Relaxed crystal structures

CaBi4Si3O13 (P63), relaxed in r2SCAN:
{"group": "P6_3", "cell": {"a": 9.637, "c": 7.071}, "sites": [["Ca", "2b", "1/3", "2/3", -0.0039], ["Bi", "2b", "1/3", "2/3", 0.4753], ["Bi", "6c", 0.2411, 0.0168, 0.2286], ["Si", "6c", 0.4063, 0.3804, 0.2598], ["O", "6c", 0.3381, 0.503, 0.2504], ["O", "6c", 0.6004, 0.4733, 0.2646], ["O", "6c", 0.346, 0.2531, 0.0815], ["O", "6c", 0.3323, 0.2564, 0.4396], ["O", "2a", 0, 0, 0.1733]]}

NaPbBi7Si6O24 (P3), relaxed in r2SCAN:
{"group": "P3", "cell": {"a": 9.643, "c": 6.983}, "sites": [["Na", "1b", "1/3", "2/3", 0.0053], ["Pb", "1b", "1/3", "2/3", 0.4853], ["Bi", "1c", "2/3", "1/3", 0.9739], ["Bi", "3d", 0.2564, -0.008, 0.2622], ["Bi", "3d", 0.7411, 1.0049, 0.7635], ["Si", "3d", 0.3834, 0.374, 0.2577], ["Si", "3d", 0.6144, 0.6253, 0.7661], ["O", "3d", 0.2822, 0.4681, 0.25], ["O", "3d", 0.7089, 0.5247, 0.7722], ["O", "3d", 0.5756, 0.5, 0.2411], ["O", "3d", 0.4207, 0.5061, 0.7864], ["O", "3d", 0.3399, 0.2508, 0.077], ["O", "3d", 0.653, 0.734, 0.5743], ["O", "3d", 0.3281, 0.2553, 0.442], ["O", "3d", 0.6803, 0.7607, 0.9346]]}
